Relaxed structures from a DFT study of interstitial C near the interface of SiO2 on 4H-SiC(11-20)

They can include metastable forms and reference structures, such as a clean host or a free molecule. Learned potentials proposed many of the starting structures, and made any amorphous part.

A periodic cell (C81H4O57Si106, charge +2), relaxed in r2SCAN:
248
Lattice="10.6618 0 0 0 10.0772 0 0.455 0.5969 26.1351" pbc="T T T"
C 8.104 2.119 0.505
Si 2.801 0.167 0.59
C 2.824 2.085 0.569
C 4.553 7.084 0.645
Si 6.343 7.631 0.636
C 6.418 9.526 0.592
Si 8.118 0.221 0.684
Si 1.02 2.642 0.741
Si 6.333 2.732 0.739
Si 4.574 5.195 0.689
C 10.051 7.228 0.726
C 1.085 9.52 0.734
C 0.934 4.538 0.761
C 6.338 4.603 0.792
Si 9.922 5.361 0.756
Si 1.175 7.676 0.863
Si 5.448 0.158 2.13
Si 9.019 2.737 2.104
Si 0.12 0.182 2.188
C 5.462 2.045 2.24
C 0.119 2.064 2.244
Si 3.7 2.678 2.15
C 3.686 4.561 2.221
C 9.028 4.627 2.25
C 7.269 7.116 2.207
Si 3.72 7.718 2.221
Si 9.046 7.778 2.207
C 3.676 9.621 2.175
C 9.009 9.665 2.211
Si 1.913 5.17 2.26
Si 7.25 5.231 2.277
C 1.984 7.041 2.356
Si 2.799 0.174 3.697
Si 8.117 0.204 3.724
C 2.794 2.064 3.72
C 8.133 2.095 3.706
Si 4.581 5.21 3.748
Si 6.381 7.737 3.74
C 1.028 9.616 3.742
C 6.347 9.622 3.712
Si 1.01 2.69 3.765
Si 6.353 2.691 3.752
C 1.019 4.569 3.803
C 6.349 4.579 3.796
Si 9.911 5.218 3.779
C 4.61 7.111 3.764
C 9.918 7.119 3.769
Si 1.035 7.723 3.795
Si 0.098 0.178 5.248
Si 3.693 2.706 5.242
Si 5.47 0.184 5.26
C 0.124 2.067 5.311
C 5.464 2.069 5.306
Si 9.014 2.704 5.266
C 3.686 4.578 5.293
C 9.023 4.587 5.32
Si 1.909 5.208 5.316
Si 7.249 5.205 5.309
C 1.922 7.104 5.338
C 7.263 7.1 5.294
Si 3.693 7.716 5.284
Si 9.032 7.731 5.292
C 3.682 9.62 5.296
C 9.009 9.623 5.267
Si 2.622 0.291 6.621
Si 8.178 0.18 6.808
C 2.779 2.122 6.802
C 8.138 2.068 6.832
Si 0.984 2.719 6.848
Si 6.363 2.686 6.833
Si 4.597 5.152 6.816
C 4.618 7.048 6.796
Si 1.029 7.722 6.85
Si 6.394 7.705 6.823
C 0.953 9.618 6.821
C 6.409 9.605 6.786
C 1.016 4.593 6.866
C 6.368 4.565 6.861
Si 9.9 5.219 6.853
C 9.915 7.115 6.854
Si 5.763 0.2 8.379
C 5.472 2.042 8.397
C 10.792 2.08 8.41
Si 3.68 2.678 8.38
Si 9.01 2.699 8.389
C 3.699 4.571 8.395
C 9.023 4.584 8.396
Si 1.897 5.189 8.408
Si 7.249 5.201 8.399
C 1.934 7.11 8.404
C 7.253 7.102 8.385
Si 3.763 7.402 8.378
Si 9.032 7.731 8.392
C 4.195 9.242 8.375
C 9.01 9.624 8.386
C 3.156 9.961 8.389
Si 10.766 10.268 8.396
C 2.771 2.122 9.949
C 8.13 2.067 9.938
C 6.373 4.565 9.946
Si 9.904 5.219 9.939
C 9.922 7.113 9.931
Si 6.399 7.705 9.942
Si 0.979 2.723 9.975
Si 6.357 2.686 9.966
C 1.021 4.596 9.958
Si 4.601 5.153 9.971
C 4.622 7.047 9.956
Si 1.031 7.725 9.961
C 0.94 9.625 9.975
C 6.399 9.607 9.971
Si 8.171 10.254 9.961
Si 2.61 0.293 10.147
C 5.444 2.075 11.5
C 10.768 2.088 11.537
Si 3.675 2.705 11.496
Si 8.998 2.702 11.495
C 3.694 4.569 11.496
C 9.036 4.586 11.475
Si 1.924 5.215 11.509
Si 7.26 5.204 11.496
C 1.926 7.11 11.481
C 7.286 7.1 11.468
Si 3.694 7.706 11.462
Si 9.055 7.732 11.493
C 3.667 9.611 11.466
C 8.997 9.62 11.501
Si 5.444 10.268 11.488
Si 10.742 10.268 11.546
C 2.735 2.039 12.949
C 4.644 7.048 12.925
C 8.082 2.054 13.018
C 6.376 4.576 13.042
Si 4.598 5.169 13.049
Si 9.949 5.236 13.005
C 9.954 7.119 13.029
Si 6.382 7.742 12.987
C 0.994 9.626 13.046
C 6.29 9.635 13.013
Si 8.069 10.235 13.035
Si 1.014 2.734 13.104
Si 6.331 2.696 13.077
C 1.081 4.628 13.073
Si 1.069 7.747 13.053
Si 2.759 10.24 13.053
Si 3.853 7.683 14.439
Si 3.567 2.602 14.487
Si 8.971 2.739 14.477
C 9.035 4.616 14.503
Si 7.287 5.304 14.53
C 7.258 7.163 14.524
C 3.717 9.524 14.525
C 8.979 9.563 14.504
C 5.354 2.043 14.598
C 10.716 2.042 14.621
C 3.723 4.505 14.62
Si 1.991 5.332 14.639
C 2.072 7.21 14.559
Si 9.016 7.705 14.566
Si 5.443 10.226 14.627
Si 10.688 10.224 14.564
H 8.491 9.934 15.414
H 2.855 2.08 15.667
O 4.759 7.257 15.759
O 3.052 9.476 15.84
O 5.454 2.695 15.91
O 6.434 5.002 15.883
O 0.954 5.05 15.852
O 9.701 6.925 15.877
O 0.555 9.463 15.9
O 6.201 9.461 15.863
O 8.437 2.34 15.985
O 0.324 2.435 16.023
Si 4.984 4.292 16.037
Si 10.011 5.313 15.957
Si 6.295 7.813 16.014
Si 1.775 8.4 16.009
Si 9.665 2.798 16.984
O 9.584 4.42 17.248
O 6.951 7.464 17.448
O 1.648 7.575 17.37
O 4.341 4.63 17.456
O 9.662 2.041 18.367
Si 7.17 8.113 18.941
Si 4.548 4.265 19.018
Si 1.732 7.771 18.978
O 8.614 8.862 18.972
O 5.856 9.043 19.139
O 3.315 8.006 19.214
O 4.004 2.788 19.274
O 6.12 4.309 19.361
O 0.637 8.906 19.36
O 3.695 10.406 19.614
Si 9.302 2.086 19.944
O 3.741 5.293 19.936
O 1.395 6.454 19.861
Si 4.407 9.005 19.854
Si 9.838 9.189 20.009
Si 3.292 1.725 20.233
O 1.703 1.99 20.233
O 7.749 2.422 20.172
O 7.201 7.076 20.169
O 9.687 0.636 20.492
Si 6.872 3.68 20.654
O 10.156 3.188 20.752
Si 2.456 5.684 20.828
Si 0.986 2.959 21.309
O 7.746 4.843 21.336
O 1.734 4.383 21.434
O 9.719 8.359 21.381
O 4.605 8.626 21.41
Si 7.178 6.325 21.603
O 3.706 1.767 21.794
O 5.791 3.244 21.751
O 3.014 6.6 22.047
O 5.658 6.329 22.173
Si 4.416 7.348 22.381
Si 4.991 2.192 22.651
O 1.013 2.266 22.787
O 8.108 6.973 22.76
Si 8.987 8.326 22.81
O 5.896 0.908 22.965
O 7.997 9.559 23.127
Si 7.189 0.649 23.893
O 8.076 2.014 23.914
O 4.434 7.885 23.905
O 4.535 2.877 24.035
O 10.044 3.77 24.035
O 10.139 8.262 23.957
Si 0.857 3.117 24.145
O 2.218 4.014 24.337
O 7.588 4.554 24.42
Si 8.643 3.298 24.711
Si 3.639 3.666 25.095
Si 3.968 8.353 25.357
Si 10.308 8.978 25.38
O 6.475 10.469 25.364
O 4.317 5.094 25.515
Si 7.771 5.798 25.471
O 7.453 7.423 25.453
O 0.98 9.949 25.509
O 3.877 9.992 25.468
O 9.162 10.116 25.514
O 0.754 2.446 25.628
H 6.009 2.875 25.723
O 9.379 5.655 25.661
O 2.482 7.74 25.695
H 1.914 5.53 26.023

A periodic cell (C81H4O57Si106, charge +2), relaxed in r2SCAN:
248
Lattice="10.6618 0 0 0 10.0772 0 0.455 0.5969 26.1351" pbc="T T T"
C 8.104 2.12 0.506
Si 2.804 0.166 0.595
C 2.826 2.084 0.573
C 4.552 7.083 0.646
Si 6.341 7.631 0.633
C 6.418 9.526 0.592
Si 8.117 0.222 0.684
Si 1.023 2.642 0.741
Si 6.333 2.731 0.742
Si 4.574 5.194 0.693
C 10.05 7.229 0.722
C 1.086 9.522 0.733
C 0.935 4.539 0.762
C 6.338 4.602 0.794
Si 9.922 5.361 0.755
Si 1.173 7.678 0.857
Si 5.448 0.158 2.132
Si 9.021 2.737 2.106
Si 0.122 0.185 2.187
C 5.464 2.045 2.242
C 0.122 2.068 2.245
Si 3.701 2.674 2.159
C 3.687 4.558 2.225
C 7.266 7.114 2.203
Si 3.719 7.721 2.221
Si 9.041 7.781 2.197
C 3.674 9.623 2.18
C 9.012 9.667 2.211
C 9.029 4.628 2.25
Si 1.916 5.17 2.26
Si 7.25 5.229 2.278
C 1.984 7.041 2.352
Si 2.804 0.175 3.72
Si 8.12 0.206 3.727
C 2.798 2.066 3.73
C 8.135 2.096 3.706
Si 6.369 7.737 3.729
C 1.026 9.621 3.742
C 6.354 9.62 3.709
Si 1.02 2.695 3.762
Si 6.352 2.686 3.758
C 1.024 4.576 3.806
C 6.352 4.575 3.798
Si 4.581 5.2 3.756
Si 9.913 5.217 3.778
C 4.601 7.101 3.763
C 9.914 7.122 3.762
Si 1.031 7.732 3.772
Si 0.113 0.214 5.245
Si 5.472 0.169 5.264
C 0.128 2.084 5.302
C 5.471 2.06 5.309
Si 3.692 2.679 5.274
Si 9.013 2.702 5.269
C 3.692 4.577 5.311
C 9.03 4.585 5.32
Si 1.919 5.203 5.32
Si 7.25 5.2 5.312
C 1.91 7.114 5.35
C 7.246 7.098 5.28
Si 3.704 7.733 5.285
Si 8.988 7.744 5.254
C 3.692 9.611 5.281
C 9.009 9.633 5.281
Si 0.842 7.871 6.641
Si 2.811 0.162 6.811
Si 8.135 0.179 6.828
C 2.809 2.046 6.833
C 8.143 2.069 6.833
Si 1.021 2.657 6.844
Si 6.366 2.674 6.843
Si 4.611 5.164 6.837
C 4.629 7.076 6.807
C 9.848 7.104 6.827
Si 6.403 7.726 6.815
C 6.361 9.607 6.823
C 0.998 9.693 6.817
C 1.037 4.562 6.866
C 6.378 4.564 6.861
Si 9.908 5.199 6.852
Si 10.77 0.203 8.397
C 5.499 2.029 8.397
C 10.793 2.078 8.41
Si 3.729 2.607 8.379
Si 9.014 2.694 8.389
C 3.776 4.468 8.394
C 9.033 4.587 8.397
Si 1.999 4.908 8.407
Si 7.252 5.2 8.399
C 2.354 6.762 8.386
C 7.243 7.1 8.385
C 1.354 7.527 8.417
Si 8.997 7.741 8.393
Si 3.966 7.758 8.372
C 3.684 9.591 8.381
C 9.013 9.622 8.387
Si 5.497 10.235 8.38
C 2.799 2.042 9.913
C 8.135 2.067 9.938
C 6.382 4.564 9.947
Si 9.912 5.199 9.941
C 4.625 7.073 9.939
Si 6.403 7.725 9.949
C 6.352 9.608 9.936
Si 8.128 10.252 9.941
Si 1.015 2.661 9.978
Si 6.359 2.674 9.956
C 1.042 4.566 9.956
Si 4.613 5.162 9.951
C 9.851 7.102 9.962
C 0.985 9.703 9.982
Si 2.8 10.237 9.951
Si 0.838 7.879 10.18
C 5.45 2.066 11.496
C 10.77 2.107 11.547
Si 3.673 2.675 11.46
Si 8.997 2.701 11.493
C 3.698 4.565 11.476
C 9.042 4.585 11.476
Si 1.932 5.21 11.504
Si 7.26 5.199 11.495
C 1.91 7.12 11.474
C 7.263 7.098 11.481
Si 3.701 7.721 11.459
Si 9.007 7.745 11.535
C 3.677 9.601 11.477
C 8.998 9.63 11.488
Si 5.446 10.252 11.484
Si 10.757 10.307 11.55
C 2.736 2.041 12.935
C 4.63 7.037 12.924
C 8.084 2.055 13.019
C 6.377 4.573 13.04
Si 4.595 5.158 13.04
Si 9.949 5.236 13.008
C 9.946 7.122 13.04
Si 6.366 7.742 12.998
C 0.991 9.631 13.047
C 6.296 9.632 13.015
Si 2.761 10.241 13.028
Si 8.071 10.238 13.033
Si 1.023 2.741 13.107
Si 6.329 2.691 13.071
C 1.084 4.636 13.07
Si 1.062 7.755 13.079
Si 3.848 7.685 14.437
Si 3.567 2.597 14.474
Si 8.971 2.74 14.477
C 9.034 4.618 14.504
Si 7.283 5.303 14.53
C 7.251 7.163 14.53
C 3.713 9.526 14.513
C 8.98 9.567 14.507
C 5.354 2.041 14.594
C 10.72 2.048 14.622
C 3.721 4.5 14.615
Si 1.993 5.331 14.64
C 2.068 7.212 14.566
Si 9.007 7.71 14.58
Si 5.441 10.225 14.622
Si 10.689 10.23 14.566
H 8.486 9.945 15.411
H 2.853 2.075 15.653
O 0.952 5.051 15.849
O 4.751 7.257 15.758
O 3.054 9.481 15.835
O 5.455 2.691 15.906
O 6.43 5 15.883
O 9.696 6.925 15.886
O 0.555 9.468 15.904
O 6.193 9.462 15.864
O 8.439 2.341 15.986
O 0.326 2.438 16.025
Si 4.98 4.286 16.034
Si 10.008 5.314 15.959
Si 6.286 7.815 16.017
Si 1.778 8.409 16.014
Si 9.666 2.798 16.985
O 9.584 4.421 17.249
O 1.651 7.581 17.372
O 4.336 4.625 17.453
O 6.943 7.466 17.451
O 9.665 2.041 18.368
Si 7.166 8.117 18.943
Si 4.543 4.263 19.015
Si 1.731 7.773 18.981
O 8.611 8.863 18.971
O 5.853 9.049 19.142
O 3.315 8.004 19.219
O 4.008 2.782 19.273
O 6.116 4.313 19.36
O 0.635 8.909 19.361
O 3.685 10.404 19.62
Si 9.299 2.087 19.945
O 3.732 5.287 19.933
O 1.391 6.456 19.862
Si 4.404 9.007 19.858
Si 9.835 9.19 20.008
Si 3.29 1.727 20.235
O 1.701 1.997 20.233
O 7.746 2.425 20.166
O 7.197 7.08 20.171
O 9.682 0.637 20.493
Si 6.869 3.682 20.651
O 10.152 3.188 20.755
Si 2.451 5.685 20.828
Si 0.982 2.962 21.311
O 7.745 4.845 21.332
O 1.726 4.388 21.439
O 9.716 8.359 21.38
O 4.606 8.627 21.414
Si 7.176 6.325 21.603
O 3.704 1.772 21.795
O 5.791 3.245 21.75
O 3.013 6.601 22.046
O 5.656 6.326 22.173
Si 4.416 7.347 22.381
Si 4.99 2.195 22.652
O 1.012 2.267 22.789
O 8.107 6.973 22.76
Si 8.985 8.326 22.809
O 5.895 0.909 22.965
O 7.995 9.559 23.127
Si 7.188 0.65 23.892
O 8.076 2.014 23.914
O 4.434 7.883 23.906
O 4.537 2.879 24.036
O 10.045 3.77 24.038
O 10.138 8.264 23.955
Si 0.858 3.117 24.148
O 2.219 4.012 24.34
O 7.587 4.554 24.42
Si 8.643 3.298 24.712
Si 3.641 3.664 25.099
Si 3.968 8.352 25.358
Si 10.308 8.981 25.377
O 6.475 10.47 25.363
O 4.317 5.093 25.519
Si 7.769 5.797 25.472
O 7.45 7.422 25.451
O 0.981 9.949 25.508
O 3.877 9.991 25.47
O 9.162 10.118 25.514
O 0.755 2.445 25.63
H 6.011 2.875 25.725
O 9.377 5.655 25.662
O 2.482 7.739 25.693
H 1.917 5.531 26.025

A periodic cell (C81H4O57Si106, charge +1, net moment 1 μB), relaxed in r2SCAN:
248
Lattice="10.6618 0 0 0 10.0772 0 0.455 0.5969 26.1351" pbc="T T T"
C 8.112 2.13 0.504
Si 2.812 0.176 0.599
C 2.831 2.096 0.569
C 4.563 7.095 0.649
Si 6.354 7.641 0.643
C 6.429 9.536 0.594
Si 8.13 0.229 0.688
Si 1.028 2.653 0.749
Si 6.34 2.742 0.744
Si 4.582 5.206 0.696
C 10.061 7.239 0.728
C 1.095 9.531 0.737
C 0.943 4.549 0.764
C 6.346 4.614 0.796
Si 9.93 5.371 0.764
Si 1.185 7.687 0.872
Si 5.459 0.168 2.134
Si 9.027 2.747 2.112
Si 0.134 0.191 2.198
C 0.126 2.075 2.245
C 5.469 2.056 2.237
Si 3.707 2.689 2.156
C 3.695 4.574 2.223
C 7.279 7.125 2.208
Si 3.73 7.731 2.234
Si 9.057 7.788 2.214
C 3.687 9.633 2.178
C 9.023 9.675 2.209
C 9.036 4.637 2.252
Si 1.921 5.182 2.269
Si 7.258 5.241 2.285
C 1.994 7.052 2.361
Si 2.815 0.187 3.715
Si 8.131 0.212 3.728
C 2.801 2.077 3.714
C 8.138 2.105 3.703
Si 6.391 7.748 3.747
C 1.044 9.629 3.744
C 6.36 9.632 3.705
Si 1.018 2.701 3.771
Si 6.357 2.7 3.757
C 1.027 4.581 3.807
C 6.356 4.589 3.796
Si 4.588 5.228 3.758
Si 9.919 5.229 3.788
C 4.619 7.129 3.772
C 9.93 7.129 3.77
Si 1.048 7.737 3.807
Si 3.692 2.729 5.241
Si 0.119 0.187 5.259
Si 5.482 0.19 5.262
C 0.126 2.078 5.306
C 5.466 2.078 5.299
Si 9.019 2.712 5.27
C 3.695 4.598 5.29
C 9.028 4.596 5.321
Si 1.917 5.223 5.326
Si 7.253 5.212 5.316
C 1.931 7.119 5.345
C 7.274 7.104 5.293
Si 3.704 7.736 5.311
Si 9.043 7.742 5.298
C 3.692 9.641 5.309
C 9.033 9.632 5.257
Si 2.658 0.333 6.675
Si 8.191 0.18 6.797
C 8.142 2.071 6.825
C 2.766 2.169 6.768
Si 0.988 2.736 6.843
Si 6.361 2.684 6.835
Si 4.596 5.163 6.831
C 4.621 7.052 6.816
Si 6.396 7.712 6.822
C 0.971 9.636 6.823
C 6.452 9.607 6.755
C 1.015 4.61 6.869
C 6.369 4.565 6.859
Si 9.904 5.231 6.859
C 9.925 7.125 6.857
Si 1.047 7.742 6.867
Si 5.733 10.237 8.33
C 5.466 2.022 8.379
C 10.792 2.08 8.404
Si 3.666 2.65 8.37
Si 9.011 2.694 8.385
C 3.698 4.555 8.399
C 9.021 4.581 8.394
Si 1.906 5.196 8.415
Si 7.246 5.196 8.4
C 1.946 7.116 8.42
C 7.253 7.096 8.384
Si 3.786 7.449 8.428
Si 9.029 7.732 8.393
C 4.214 9.225 8.376
C 9.01 9.622 8.381
C 3.153 9.999 8.391
Si 10.768 10.263 8.399
C 2.753 2.101 9.947
C 8.124 2.054 9.931
Si 6.347 2.662 9.947
C 6.372 4.54 9.942
Si 9.9 5.211 9.937
C 9.913 7.103 9.933
Si 6.388 7.693 9.942
Si 0.977 2.712 9.972
C 1.015 4.588 9.958
Si 4.598 5.129 9.975
C 4.632 6.996 9.984
Si 1.021 7.724 9.963
C 0.895 9.616 9.998
C 6.39 9.594 9.953
Si 8.154 10.24 9.951
Si 2.582 0.246 10.096
C 5.431 2.056 11.488
C 10.752 2.076 11.537
Si 3.656 2.679 11.482
Si 8.986 2.688 11.487
C 3.683 4.543 11.499
C 9.027 4.573 11.473
Si 1.917 5.2 11.506
Si 7.251 5.188 11.489
C 1.916 7.095 11.485
C 7.279 7.084 11.469
Si 3.691 7.686 11.458
Si 9.043 7.722 11.49
C 3.647 9.59 11.451
C 8.973 9.608 11.504
Si 5.424 10.247 11.462
Si 10.718 10.254 11.544
C 2.72 2.018 12.945
C 4.632 7.029 12.932
C 8.065 2.039 13.014
C 6.364 4.559 13.038
Si 4.585 5.15 13.041
Si 9.938 5.221 12.998
C 9.943 7.104 13.029
Si 1.059 7.733 13.047
Si 6.368 7.726 12.979
C 0.978 9.611 13.048
C 6.269 9.619 13.003
Si 2.745 10.218 13.033
Si 8.047 10.219 13.026
Si 1.002 2.716 13.095
Si 6.314 2.677 13.062
C 1.07 4.612 13.073
Si 3.842 7.667 14.438
Si 3.551 2.584 14.476
Si 8.955 2.722 14.469
C 9.022 4.601 14.5
Si 7.274 5.289 14.522
C 7.245 7.149 14.521
C 3.702 9.508 14.515
C 8.962 9.549 14.499
C 5.338 2.027 14.588
C 10.701 2.027 14.616
C 3.71 4.487 14.618
Si 1.978 5.316 14.633
C 2.059 7.195 14.561
Si 9.003 7.692 14.558
Si 5.426 10.21 14.611
Si 10.673 10.208 14.557
H 8.475 9.919 15.41
H 2.848 2.067 15.665
O 4.745 7.249 15.767
O 3.03 9.47 15.831
O 5.452 2.682 15.901
O 0.942 5.039 15.853
O 6.422 4.993 15.881
Si 9.997 5.301 15.947
O 9.686 6.912 15.877
O 0.532 9.447 15.902
O 6.186 9.452 15.855
O 8.425 2.328 15.985
O 0.313 2.422 16.021
Si 4.974 4.276 16.024
Si 6.284 7.805 16.004
Si 1.759 8.39 15.997
Si 9.655 2.79 16.974
O 9.573 4.411 17.245
O 6.943 7.467 17.446
O 1.641 7.573 17.37
O 4.34 4.615 17.451
O 9.654 2.04 18.365
Si 7.168 8.116 18.933
Si 4.55 4.27 19.012
Si 1.729 7.778 18.971
O 8.612 8.866 18.973
O 5.857 9.049 19.141
O 3.312 8.017 19.213
O 4.007 2.796 19.29
O 6.122 4.317 19.361
O 0.635 8.914 19.359
O 3.701 10.415 19.619
Si 9.302 2.092 19.941
O 3.745 5.305 19.927
O 1.396 6.465 19.865
Si 4.407 9.01 19.853
Si 9.837 9.195 20.007
Si 3.297 1.73 20.244
O 1.707 1.989 20.242
O 7.751 2.432 20.179
O 7.199 7.082 20.167
O 9.684 0.642 20.492
O 10.161 3.192 20.747
Si 6.872 3.691 20.656
Si 2.462 5.693 20.823
Si 0.989 2.965 21.311
O 7.748 4.854 21.336
O 1.74 4.389 21.424
O 9.726 8.367 21.382
O 4.604 8.631 21.41
Si 7.181 6.337 21.603
O 3.713 1.769 21.803
O 5.79 3.257 21.752
O 3.02 6.603 22.047
O 5.662 6.339 22.176
Si 4.419 7.356 22.387
Si 4.998 2.202 22.659
O 1.016 2.28 22.79
O 8.113 6.987 22.756
Si 8.995 8.339 22.814
O 5.911 0.923 22.966
O 8.006 9.574 23.122
Si 7.204 0.664 23.898
O 8.089 2.029 23.911
O 4.434 7.897 23.907
O 4.541 2.89 24.037
O 10.053 3.784 24.035
O 10.146 8.276 23.959
Si 0.866 3.132 24.151
O 2.229 4.026 24.332
O 7.599 4.569 24.421
Si 8.653 3.311 24.72
Si 3.646 3.677 25.103
Si 3.976 8.364 25.367
Si 10.317 8.989 25.387
O 6.487 10.48 25.363
O 4.327 5.106 25.516
Si 7.779 5.809 25.48
O 7.461 7.434 25.454
O 0.986 9.963 25.511
O 3.886 10.004 25.47
O 9.167 10.127 25.51
O 0.764 2.46 25.629
H 6.022 2.893 25.721
O 9.388 5.666 25.665
O 2.489 7.753 25.698
H 1.924 5.542 26.028

A periodic cell (C81H4O57Si106, net moment 2 μB), relaxed in r2SCAN:
248
Lattice="10.6618 0 0 0 10.0772 0 0.455 0.5969 26.1351" pbc="T T T"
C 8.122 2.137 0.497
Si 2.832 0.18 0.578
C 2.844 2.105 0.563
C 4.575 7.1 0.65
Si 6.365 7.646 0.648
C 6.447 9.54 0.588
Si 8.143 0.234 0.685
Si 1.042 2.67 0.737
Si 6.349 2.748 0.747
Si 4.591 5.212 0.702
C 10.071 7.25 0.723
C 1.105 9.54 0.668
C 0.955 4.564 0.756
C 6.356 4.618 0.798
Si 9.94 5.38 0.767
Si 1.196 7.699 0.872
Si 0.151 0.201 2.115
Si 5.48 0.173 2.132
Si 9.04 2.754 2.11
C 0.14 2.087 2.219
C 5.48 2.062 2.236
Si 3.716 2.695 2.164
C 3.7 4.579 2.222
C 7.288 7.13 2.209
Si 3.739 7.742 2.236
Si 9.065 7.797 2.218
C 3.707 9.645 2.153
C 9.043 9.684 2.197
C 9.044 4.645 2.252
Si 1.931 5.202 2.269
Si 7.265 5.247 2.293
C 2 7.07 2.366
C 1.053 9.638 3.62
Si 2.835 0.197 3.699
Si 8.158 0.211 3.731
C 2.811 2.092 3.725
C 8.148 2.104 3.691
Si 1.029 2.736 3.748
C 6.406 9.633 3.688
Si 6.37 2.705 3.76
C 1.034 4.607 3.797
C 6.36 4.597 3.799
Si 4.59 5.231 3.766
Si 9.918 5.236 3.798
C 4.62 7.127 3.768
C 9.924 7.138 3.778
Si 1.042 7.753 3.82
Si 6.395 7.751 3.755
Si 0.124 0.297 5.066
Si 5.536 0.181 5.244
C 0.109 2.151 5.247
C 3.792 9.632 5.216
C 5.496 2.077 5.296
Si 3.723 2.73 5.269
Si 9.005 2.725 5.264
C 3.701 4.61 5.303
C 9.006 4.591 5.315
Si 1.916 5.21 5.342
Si 7.24 5.228 5.333
C 7.257 7.127 5.309
Si 3.708 7.747 5.314
Si 9.041 7.738 5.324
C 9.058 9.643 5.296
C 1.905 7.131 5.382
C 1.291 10.018 6.357
Si 2.998 0.284 6.738
C 2.876 2.144 6.824
C 8.142 2.071 6.832
Si 1.032 2.624 6.846
C 6.368 9.623 6.829
Si 8.151 0.179 6.856
Si 6.361 2.688 6.855
C 1.018 4.543 6.885
C 6.354 4.579 6.868
Si 4.579 5.213 6.862
Si 9.879 5.152 6.873
C 9.847 7.021 6.877
C 4.581 7.109 6.85
Si 6.359 7.733 6.851
Si 0.976 7.509 6.981
C 0.763 9.241 7.357
C 10.784 2.011 8.423
C 5.474 2.054 8.403
Si 3.709 2.698 8.394
Si 9.007 2.664 8.405
C 9.006 4.545 8.419
C 3.706 4.566 8.411
Si 1.92 5.137 8.449
Si 7.231 5.194 8.415
C 7.22 7.088 8.404
Si 3.674 7.711 8.386
Si 8.989 7.704 8.419
C 3.654 9.614 8.355
Si 5.459 10.237 8.39
C 1.931 7.002 8.485
C 8.912 9.599 8.461
Si 10.661 10.209 8.637
C 2.783 2.048 9.912
Si 9.902 5.184 9.949
C 4.567 7.094 9.925
Si 6.338 7.714 9.942
Si 2.763 10.234 9.932
C 8.106 2.047 9.955
Si 1.001 2.656 9.979
Si 6.335 2.676 9.963
C 1.01 4.535 9.981
C 6.346 4.565 9.958
Si 4.572 5.201 9.953
C 9.902 7.084 9.951
Si 1.018 7.697 9.991
C 6.294 9.602 9.957
Si 8.056 10.231 9.983
C 0.991 9.595 10.083
C 5.427 2.052 11.506
Si 3.652 2.664 11.458
Si 8.986 2.674 11.497
C 3.68 4.547 11.487
C 9.018 4.563 11.487
Si 1.912 5.184 11.516
Si 7.24 5.193 11.492
C 1.908 7.077 11.515
C 7.256 7.09 11.471
Si 3.679 7.699 11.46
Si 9.027 7.719 11.496
C 3.645 9.589 11.481
C 8.975 9.605 11.509
Si 5.405 10.236 11.492
C 10.755 2.057 11.553
Si 10.756 10.237 11.583
C 2.716 2.019 12.941
C 4.625 7.022 12.933
C 8.064 2.032 13.03
C 6.359 4.556 13.048
Si 4.577 5.144 13.034
Si 9.931 5.214 13.006
C 9.931 7.097 13.042
Si 6.36 7.724 12.984
C 6.276 9.615 13.024
Si 2.739 10.216 13.026
Si 8.055 10.211 13.039
Si 0.998 2.707 13.102
Si 6.31 2.673 13.069
C 1.061 4.602 13.089
Si 1.051 7.724 13.064
C 0.975 9.6 13.103
Si 3.833 7.663 14.435
Si 3.546 2.578 14.467
Si 8.952 2.715 14.479
C 9.016 4.595 14.514
Si 7.266 5.285 14.527
C 7.238 7.144 14.53
C 3.698 9.505 14.516
C 8.96 9.543 14.524
C 5.334 2.024 14.598
C 10.699 2.02 14.631
C 3.703 4.482 14.619
Si 1.97 5.308 14.64
C 2.053 7.187 14.578
Si 8.996 7.687 14.568
Si 5.422 10.206 14.618
Si 10.672 10.199 14.591
H 8.463 9.908 15.43
H 2.842 2.066 15.658
O 4.736 7.246 15.771
O 3.022 9.472 15.835
O 5.446 2.679 15.913
O 0.937 5.038 15.867
O 6.415 4.99 15.891
O 9.676 6.907 15.892
O 0.523 9.444 15.948
O 6.176 9.449 15.873
O 8.424 2.325 16
O 0.314 2.424 16.036
Si 4.965 4.272 16.018
Si 9.992 5.297 15.954
Si 6.273 7.801 16.002
Si 1.757 8.389 16.003
Si 9.655 2.791 16.98
O 9.571 4.411 17.259
O 1.65 7.568 17.38
O 4.331 4.614 17.451
O 6.93 7.464 17.452
O 9.657 2.039 18.373
Si 7.163 8.12 18.929
Si 4.551 4.269 19.006
Si 1.729 7.779 18.974
O 8.608 8.87 18.972
O 3.313 8.012 19.231
O 5.856 9.059 19.151
O 4.028 2.787 19.291
O 6.123 4.327 19.359
O 0.636 8.917 19.364
O 3.689 10.411 19.628
Si 9.3 2.092 19.943
O 3.737 5.292 19.928
O 1.392 6.468 19.87
Si 4.407 9.012 19.861
Si 9.834 9.196 20.006
Si 3.302 1.734 20.245
O 1.714 2.006 20.238
O 7.749 2.434 20.18
O 7.197 7.086 20.163
O 9.68 0.641 20.498
Si 6.872 3.697 20.651
O 10.158 3.191 20.752
Si 2.459 5.695 20.824
Si 0.988 2.971 21.311
O 7.751 4.859 21.33
O 1.729 4.399 21.43
O 9.72 8.363 21.377
O 4.608 8.634 21.418
Si 7.177 6.339 21.597
O 5.788 3.267 21.745
O 3.717 1.773 21.804
O 3.02 6.607 22.045
O 5.656 6.331 22.162
Si 4.42 7.354 22.389
Si 5.003 2.211 22.659
O 1.025 2.282 22.787
O 8.099 6.997 22.751
Si 8.99 8.342 22.81
O 5.923 0.935 22.959
O 8.014 9.587 23.113
Si 7.215 0.678 23.895
O 8.098 2.044 23.901
O 4.444 7.885 23.909
O 4.55 2.901 24.034
O 10.063 3.792 24.027
O 10.139 8.266 23.952
Si 0.877 3.142 24.145
O 2.243 4.034 24.321
O 7.612 4.58 24.418
Si 8.664 3.321 24.722
Si 3.658 3.688 25.106
Si 3.99 8.363 25.37
Si 10.333 8.993 25.373
O 1.019 9.946 25.436
O 3.907 10.004 25.446
O 6.504 10.487 25.355
O 4.34 5.116 25.513
Si 7.789 5.814 25.488
O 7.471 7.438 25.453
O 9.196 10.143 25.504
O 0.778 2.468 25.617
H 6.032 2.903 25.72
O 9.399 5.67 25.666
O 2.506 7.75 25.702
H 1.934 5.565 26.023
